Relaxed structures: F-43m BP(111)A on P63mc ZnO(0001)B

4 cells of BP(111)A on 4 of ZnO(0001)B, with [1-10] along [11-20]; the film is strained by +1.0% and +1.0% in the plane and −0.1% along its normal. The learned potential PET-MAD placed the film on the substrate, for up to three pairs of terminations. DFT then relaxed up to 6 Å on each side of the interface, with the rest of the substrate held and the rest of the film rigid, and the same atoms of each slab alone.

The interface (36 B, 36 O, 36 P and 36 Zn atoms), relaxed in r2SCAN+rVV10:
144
Lattice="6.4641 0 0 3.232 5.5981 0 0 0 60.48" pbc="T T F"
Zn 3.262 1.895 7.662
Zn 6.437 1.898 7.667
Zn 4.85 4.635 7.667
O 1.617 0.942 7.921
O 4.85 0.963 7.934
O 3.241 3.739 7.934
O 6.46 3.741 7.938
Zn 4.848 0.887 9.869
Zn 3.189 3.76 9.872
Zn 6.507 3.761 9.875
Zn 1.617 0.937 10.006
O 3.239 1.874 10.548
O 6.459 1.873 10.548
O 4.848 4.663 10.549
O 8.081 4.67 10.587
Zn 3.232 1.866 12.523
Zn 6.464 1.866 12.523
Zn 4.848 4.665 12.523
Zn 8.08 4.665 12.523
O 1.616 0.933 13.149
O 4.848 0.933 13.149
O 3.232 3.732 13.149
O 6.464 3.732 13.149
Zn 1.616 0.933 15.124
Zn 4.848 0.933 15.124
Zn 3.232 3.732 15.124
Zn 6.464 3.732 15.124
O 3.232 1.866 15.75
O 6.464 1.866 15.75
O 4.848 4.665 15.75
O 8.08 4.665 15.75
Zn 3.232 1.866 17.725
Zn 6.464 1.866 17.725
Zn 4.848 4.665 17.725
Zn 8.08 4.665 17.725
O 1.616 0.933 18.351
O 4.848 0.933 18.351
O 3.232 3.732 18.351
O 6.464 3.732 18.351
Zn 1.616 0.933 20.326
Zn 4.848 0.933 20.326
Zn 3.232 3.732 20.326
Zn 6.464 3.732 20.326
O 3.232 1.866 20.951
O 6.464 1.866 20.951
O 4.848 4.665 20.951
O 8.08 4.665 20.951
Zn 3.232 1.866 22.927
Zn 6.464 1.866 22.927
Zn 4.848 4.665 22.927
Zn 8.08 4.665 22.927
O 1.616 0.933 23.552
O 4.848 0.933 23.552
O 3.232 3.732 23.552
O 6.464 3.732 23.552
Zn 1.605 0.938 25.491
Zn 4.861 0.938 25.491
Zn 3.233 3.73 25.537
Zn 6.465 3.716 25.491
O 3.233 1.83 26.155
O 4.879 4.68 26.156
O 8.052 4.68 26.155
O 6.465 1.864 26.254
Zn 3.23 1.808 28.086
Zn 4.894 4.686 28.088
Zn 8.033 4.685 28.087
Zn 6.463 1.86 28.179
O 3.232 3.727 28.356
O 1.617 0.927 28.942
O 4.846 0.926 28.941
O 6.464 3.728 28.942
Zn 3.235 3.728 30.29
B 1.607 0.934 30.467
B 4.856 0.932 30.464
B 6.466 3.715 30.467
P 6.466 0.11 31.19
P 4.95 2.737 31.19
P 7.984 2.738 31.189
P 6.465 5.593 31.162
B 6.467 0.011 33.143
B 4.865 2.786 33.143
B 8.07 2.787 33.142
B 6.467 5.593 33.13
P 3.235 1.862 33.778
P 6.468 1.862 33.818
P 4.851 4.66 33.779
P 8.084 4.66 33.778
B 3.236 1.862 35.752
B 6.468 1.862 35.752
B 4.852 4.661 35.752
B 8.084 4.661 35.752
P 1.619 0.929 36.4
P 4.851 0.929 36.4
P 3.236 3.728 36.4
P 6.468 3.728 36.4
B 1.62 0.929 38.363
B 4.852 0.929 38.363
B 3.236 3.728 38.363
B 6.468 3.728 38.363
P 1.619 2.795 39.01
P 4.851 2.795 39.01
P 3.236 5.594 39.01
P 6.468 5.594 39.01
B 1.62 2.795 40.974
B 4.852 2.795 40.974
B 3.236 5.594 40.974
B 6.468 5.594 40.974
P 3.236 1.862 41.621
P 6.468 1.862 41.621
P 4.851 4.661 41.621
P 8.084 4.661 41.621
B 3.236 1.862 43.584
B 6.468 1.862 43.584
B 4.852 4.661 43.584
B 8.084 4.661 43.584
P 1.619 0.929 44.231
P 4.851 0.929 44.231
P 3.236 3.728 44.231
P 6.468 3.728 44.231
B 1.62 0.929 46.195
B 4.852 0.929 46.195
B 3.236 3.728 46.195
B 6.468 3.728 46.195
P 1.619 2.795 46.842
P 4.851 2.795 46.842
P 3.236 5.594 46.842
P 6.468 5.594 46.842
B 1.643 2.803 48.795
B 4.832 2.804 48.795
B 3.236 5.568 48.794
B 6.47 5.59 48.838
P 6.469 1.86 49.294
P 3.237 1.861 49.498
P 4.848 4.657 49.499
P 8.088 4.654 49.498
B 6.47 1.854 51.119
B 3.237 1.94 51.521
B 4.779 4.615 51.522
B 8.156 4.613 51.521
P 1.559 0.958 52.08
P 4.909 0.956 52.079
P 6.469 3.653 52.076
P 3.234 3.722 52.293
B 6.465 1.857 52.867

The strained slab of F-43m BP(111)A alone (36 B and 36 P atoms), relaxed in r2SCAN+rVV10:
72
Lattice="6.4641 0 0 3.232 5.5981 0 0 0 35.84" pbc="T T F"
B 1.556 0.96 6.983
B 4.917 0.96 6.983
B 6.468 3.648 6.984
P 1.698 2.834 7.093
P 4.772 2.836 7.09
P 3.236 5.495 7.092
P 6.468 5.588 7.233
B 1.634 2.796 9.144
B 4.839 2.794 9.144
B 3.237 5.571 9.145
B 6.468 5.586 9.243
P 3.236 1.867 9.814
P 6.469 1.854 9.789
P 4.841 4.646 9.814
P 8.095 4.647 9.814
B 3.237 1.854 11.777
B 6.469 1.854 11.777
B 4.853 4.653 11.777
B 8.085 4.653 11.777
P 1.621 0.921 12.424
P 4.853 0.921 12.424
P 3.237 3.72 12.424
P 6.469 3.72 12.424
B 1.621 0.921 14.387
B 4.853 0.921 14.387
B 3.237 3.72 14.387
B 6.469 3.72 14.387
P 1.621 2.787 15.035
P 4.853 2.787 15.035
P 3.237 5.586 15.035
P 6.469 5.586 15.035
B 1.621 2.787 16.998
B 4.853 2.787 16.998
B 3.237 5.586 16.998
B 6.469 5.586 16.998
P 3.237 1.854 17.645
P 6.469 1.854 17.645
P 4.853 4.653 17.645
P 8.085 4.653 17.645
B 3.237 1.854 19.609
B 6.469 1.854 19.609
B 4.853 4.653 19.609
B 8.085 4.653 19.609
P 1.621 0.921 20.256
P 4.853 0.921 20.256
P 3.237 3.72 20.256
P 6.469 3.72 20.256
B 1.621 0.921 22.219
B 4.853 0.921 22.219
B 3.237 3.72 22.219
B 6.469 3.72 22.219
P 1.621 2.787 22.867
P 4.853 2.787 22.867
P 3.237 5.586 22.867
P 6.469 5.586 22.867
B 1.644 2.795 24.82
B 4.833 2.796 24.819
B 3.237 5.56 24.819
B 6.471 5.582 24.862
P 6.471 1.852 25.319
P 3.239 1.853 25.522
P 4.849 4.65 25.523
P 8.09 4.646 25.523
B 6.471 1.846 27.144
B 3.238 1.932 27.546
B 4.781 4.607 27.546
B 8.157 4.605 27.545
P 4.91 0.948 28.104
P 1.561 0.951 28.105
P 6.47 3.645 28.1
P 3.235 3.715 28.317
B 6.466 1.849 28.892

The interface (36 B, 36 O, 36 P and 36 Zn atoms), relaxed in r2SCAN+rVV10:
144
Lattice="6.4641 0 0 3.232 5.5981 0 0 0 60.48" pbc="T T F"
O 6.467 0.006 7.2
Zn 1.461 0.849 8.227
Zn 5.008 0.848 8.225
Zn 3.236 3.92 8.223
O 3.234 1.876 8.659
Zn 6.466 3.741 8.862
O 6.464 1.903 9.119
O 4.874 4.66 9.124
O 8.056 4.659 9.122
Zn 3.234 1.869 10.738
Zn 6.466 1.839 11.068
Zn 4.822 4.685 11.073
Zn 8.108 4.684 11.07
O 1.668 0.968 11.604
O 4.8 0.967 11.603
O 3.234 3.676 11.603
O 6.465 3.735 11.64
Zn 1.616 0.933 13.583
Zn 4.848 0.933 13.583
Zn 3.232 3.732 13.583
Zn 6.464 3.732 13.583
O 3.232 1.866 14.209
O 6.464 1.866 14.209
O 4.848 4.665 14.209
O 8.08 4.665 14.209
Zn 3.232 1.866 16.184
Zn 6.464 1.866 16.184
Zn 4.848 4.665 16.184
Zn 8.08 4.665 16.184
O 1.616 0.933 16.81
O 4.848 0.933 16.81
O 3.232 3.732 16.81
O 6.464 3.732 16.81
Zn 1.616 0.933 18.785
Zn 4.848 0.933 18.785
Zn 3.232 3.732 18.785
Zn 6.464 3.732 18.785
O 3.232 1.866 19.411
O 6.464 1.866 19.411
O 4.848 4.665 19.411
O 8.08 4.665 19.411
Zn 3.232 1.866 21.386
Zn 6.464 1.866 21.386
Zn 4.848 4.665 21.386
Zn 8.08 4.665 21.386
O 1.616 0.933 22.012
O 4.848 0.933 22.012
O 3.232 3.732 22.012
O 6.464 3.732 22.012
Zn 1.616 0.933 23.987
Zn 4.848 0.933 23.987
Zn 3.232 3.732 23.987
Zn 6.464 3.732 23.987
O 3.232 1.866 24.613
O 6.464 1.866 24.613
O 4.848 4.665 24.613
O 8.08 4.665 24.613
Zn 3.201 1.845 26.554
Zn 6.496 1.845 26.554
Zn 4.848 4.699 26.554
Zn 8.08 4.662 26.619
O 4.848 0.984 27.178
O 3.279 3.703 27.178
O 6.417 3.702 27.177
O 1.616 0.93 27.354
Zn 4.85 1.078 29.128
Zn 3.364 3.653 29.128
Zn 6.332 3.651 29.128
Zn 1.616 0.928 29.317
P 8.078 4.658 29.914
O 3.227 1.858 30.068
O 6.47 1.856 30.068
O 4.847 4.666 30.068
B 3.241 1.865 31.573
B 6.459 1.865 31.574
B 4.85 4.653 31.574
B 8.083 4.661 31.811
P 0.01 0 32.332
P 1.614 2.779 32.33
P 4.846 2.792 32.277
P 6.45 5.597 32.331
B 0.018 0.004 34.29
B 3.212 0.004 34.289
B 1.615 2.771 34.289
B 4.847 2.792 34.26
P 4.846 0.927 34.922
P 3.231 3.724 34.922
P 6.46 3.724 34.923
P 1.614 0.926 34.956
B 1.615 0.926 36.895
B 4.847 0.926 36.895
B 3.231 3.725 36.895
B 6.463 3.725 36.895
P 3.231 1.858 37.542
P 6.463 1.858 37.542
P 4.847 4.657 37.542
P 8.079 4.657 37.542
B 3.231 1.859 39.505
B 6.463 1.859 39.505
B 4.847 4.658 39.505
B 8.079 4.658 39.505
P 1.615 2.791 40.153
P 4.847 2.791 40.153
P 3.231 5.59 40.153
P 6.463 5.59 40.153
B 1.615 2.792 42.116
B 4.847 2.792 42.116
B 3.231 5.591 42.116
B 6.463 5.591 42.116
P 1.615 0.925 42.763
P 4.847 0.925 42.763
P 3.231 3.724 42.763
P 6.463 3.724 42.763
B 1.615 0.926 44.726
B 4.847 0.926 44.726
B 3.231 3.725 44.726
B 6.463 3.725 44.726
P 3.231 1.858 45.374
P 6.463 1.858 45.374
P 4.847 4.657 45.374
P 8.079 4.657 45.374
B 3.231 1.859 47.337
B 6.463 1.859 47.337
B 4.847 4.658 47.337
B 8.079 4.658 47.337
P 1.615 2.791 47.984
P 4.847 2.791 47.984
P 3.231 5.59 47.984
P 6.463 5.59 47.984
B 6.462 5.592 49.928
B 1.621 2.798 49.955
B 4.839 2.797 49.955
B 3.231 5.585 49.956
P 1.61 0.931 50.595
P 4.85 0.93 50.595
P 3.231 3.727 50.587
P 6.462 3.721 50.595
B 2.001 0.705 52.474
B 4.455 0.707 52.473
B 3.228 3.731 52.511
B 6.459 4.178 52.474
P 3.229 1.906 53.32
P 4.808 4.642 53.322
P 8.113 4.643 53.317

The strained slab of F-43m BP(111)A alone (36 B and 36 P atoms), relaxed in r2SCAN+rVV10:
72
Lattice="6.4641 0 0 3.232 5.5981 0 0 0 38.4" pbc="T T F"
P 3.229 5.588 7.644
B 6.46 1.649 9.06
B 4.665 4.758 9.06
B 8.255 4.758 9.059
B 3.228 1.856 9.36
P 4.86 2.798 9.54
P 8.06 2.798 9.54
P 6.46 5.569 9.54
P 3.228 5.588 10.043
B 1.611 2.788 11.627
B 4.844 2.788 11.627
B 6.459 5.586 11.627
B 3.227 5.587 11.893
P 1.629 0.932 12.34
P 4.825 0.932 12.34
P 3.228 3.7 12.34
P 6.46 3.721 12.279
B 1.61 0.921 14.297
B 4.842 0.921 14.297
B 3.226 3.72 14.297
B 6.458 3.72 14.297
P 3.226 1.854 14.944
P 6.458 1.854 14.944
P 4.842 4.653 14.944
P 8.074 4.653 14.944
B 3.226 1.854 16.907
B 6.458 1.854 16.907
B 4.842 4.653 16.907
B 8.075 4.653 16.907
P 1.61 2.787 17.555
P 4.842 2.787 17.555
P 3.226 5.586 17.555
P 6.458 5.586 17.555
B 1.61 2.787 19.518
B 4.842 2.787 19.518
B 3.226 5.586 19.518
B 6.458 5.586 19.518
P 1.61 0.921 20.165
P 4.842 0.921 20.165
P 3.226 3.72 20.165
P 6.458 3.72 20.165
B 1.61 0.921 22.128
B 4.842 0.921 22.128
B 3.226 3.72 22.128
B 6.458 3.72 22.128
P 3.226 1.854 22.776
P 6.458 1.854 22.776
P 4.842 4.653 22.776
P 8.074 4.653 22.776
B 3.226 1.854 24.739
B 6.458 1.854 24.739
B 4.842 4.653 24.739
B 8.075 4.653 24.739
P 1.61 2.787 25.386
P 4.842 2.787 25.386
P 3.226 5.586 25.386
P 6.458 5.586 25.386
B 6.458 5.587 27.33
B 1.617 2.794 27.358
B 4.835 2.793 27.358
B 3.227 5.581 27.358
P 1.606 0.927 27.997
P 4.846 0.926 27.997
P 3.226 3.723 27.989
P 6.458 3.716 27.997
B 1.997 0.701 29.876
B 4.451 0.702 29.875
B 3.224 3.726 29.913
B 6.455 4.174 29.876
P 3.225 1.902 30.722
P 4.804 4.637 30.724
P 8.109 4.638 30.719

The interface (36 B, 36 O, 36 P and 36 Zn atoms), relaxed in r2SCAN+rVV10:
144
Lattice="6.4641 0 0 3.232 5.5981 0 0 0 60.48" pbc="T T F"
O 6.467 0.006 6.994
Zn 1.461 0.849 8.021
Zn 5.008 0.848 8.019
Zn 3.236 3.92 8.018
O 3.234 1.876 8.453
Zn 6.466 3.741 8.656
O 6.464 1.903 8.913
O 4.874 4.66 8.918
O 8.056 4.659 8.916
Zn 3.234 1.869 10.532
Zn 6.466 1.839 10.862
Zn 4.822 4.685 10.867
Zn 8.108 4.684 10.865
O 1.668 0.968 11.398
O 4.8 0.967 11.397
O 3.234 3.676 11.397
O 6.465 3.735 11.434
Zn 1.616 0.933 13.378
Zn 4.848 0.933 13.378
Zn 3.232 3.732 13.378
Zn 6.464 3.732 13.378
O 3.232 1.866 14.003
O 6.464 1.866 14.003
O 4.848 4.665 14.003
O 8.08 4.665 14.003
Zn 3.232 1.866 15.978
Zn 6.464 1.866 15.978
Zn 4.848 4.665 15.978
Zn 8.08 4.665 15.978
O 1.616 0.933 16.604
O 4.848 0.933 16.604
O 3.232 3.732 16.604
O 6.464 3.732 16.604
Zn 1.616 0.933 18.579
Zn 4.848 0.933 18.579
Zn 3.232 3.732 18.579
Zn 6.464 3.732 18.579
O 3.232 1.866 19.205
O 6.464 1.866 19.205
O 4.848 4.665 19.205
O 8.08 4.665 19.205
Zn 3.232 1.866 21.18
Zn 6.464 1.866 21.18
Zn 4.848 4.665 21.18
Zn 8.08 4.665 21.18
O 1.616 0.933 21.806
O 4.848 0.933 21.806
O 3.232 3.732 21.806
O 6.464 3.732 21.806
Zn 1.616 0.933 23.781
Zn 4.848 0.933 23.781
Zn 3.232 3.732 23.781
Zn 6.464 3.732 23.781
O 3.232 1.866 24.407
O 6.464 1.866 24.407
O 4.848 4.665 24.407
O 8.08 4.665 24.407
Zn 3.251 1.874 26.375
Zn 6.443 1.875 26.375
Zn 4.847 4.639 26.375
Zn 8.079 4.662 26.357
O 1.615 0.93 26.989
O 4.847 0.93 27.019
O 3.231 3.729 27.019
O 6.463 3.729 27.019
Zn 1.614 0.928 28.907
Zn 4.843 0.604 28.984
Zn 2.947 3.886 28.984
Zn 6.746 3.891 28.985
O 3.252 1.873 29.585
O 6.438 1.874 29.582
O 4.846 4.632 29.582
B 3.243 1.868 31.067
B 6.447 1.871 31.062
B 4.847 4.641 31.062
P 0.018 0.005 31.794
P 3.215 0.008 31.791
P 1.618 2.775 31.791
P 4.847 2.794 31.79
B 1.616 2.791 33.736
B 4.849 2.794 33.747
B 3.235 5.595 33.738
B 6.461 5.595 33.736
P 1.618 0.929 34.404
P 4.848 0.929 34.395
P 3.233 3.727 34.395
P 6.464 3.727 34.394
B 1.617 0.929 36.359
B 4.849 0.929 36.359
B 3.233 3.728 36.359
B 6.465 3.728 36.359
P 3.233 1.861 37.007
P 6.465 1.861 37.007
P 4.849 4.66 37.007
P 8.081 4.66 37.007
B 3.233 1.862 38.97
B 6.465 1.862 38.97
B 4.849 4.661 38.97
B 8.081 4.661 38.97
P 1.617 2.794 39.617
P 4.849 2.794 39.617
P 3.233 5.593 39.617
P 6.465 5.593 39.617
B 1.617 2.795 41.581
B 4.849 2.795 41.581
B 3.233 5.594 41.581
B 6.465 5.594 41.581
P 1.617 0.928 42.228
P 4.849 0.928 42.228
P 3.233 3.727 42.228
P 6.465 3.727 42.228
B 1.617 0.929 44.191
B 4.849 0.929 44.191
B 3.233 3.728 44.191
B 6.465 3.728 44.191
P 3.233 1.861 44.838
P 6.465 1.861 44.838
P 4.849 4.66 44.838
P 8.081 4.66 44.838
B 3.233 1.862 46.802
B 6.465 1.862 46.802
B 4.849 4.661 46.802
B 8.081 4.661 46.802
P 1.617 2.794 47.449
P 4.849 2.794 47.449
P 3.233 5.593 47.449
P 6.465 5.593 47.449
B 4.851 2.799 49.445
B 8.082 2.821 49.401
B 6.488 5.585 49.402
B 9.677 5.584 49.402
P 1.619 0.93 49.901
P 4.851 0.929 50.105
P 3.229 3.731 50.106
P 6.47 3.734 50.105
B 1.619 0.937 51.726
B 4.85 0.851 52.128
B 3.161 3.774 52.129
B 6.537 3.776 52.128
P 3.173 1.832 52.687
P 6.523 1.834 52.686
P 4.85 4.735 52.683
P 8.079 4.666 52.9
B 1.614 0.933 53.475
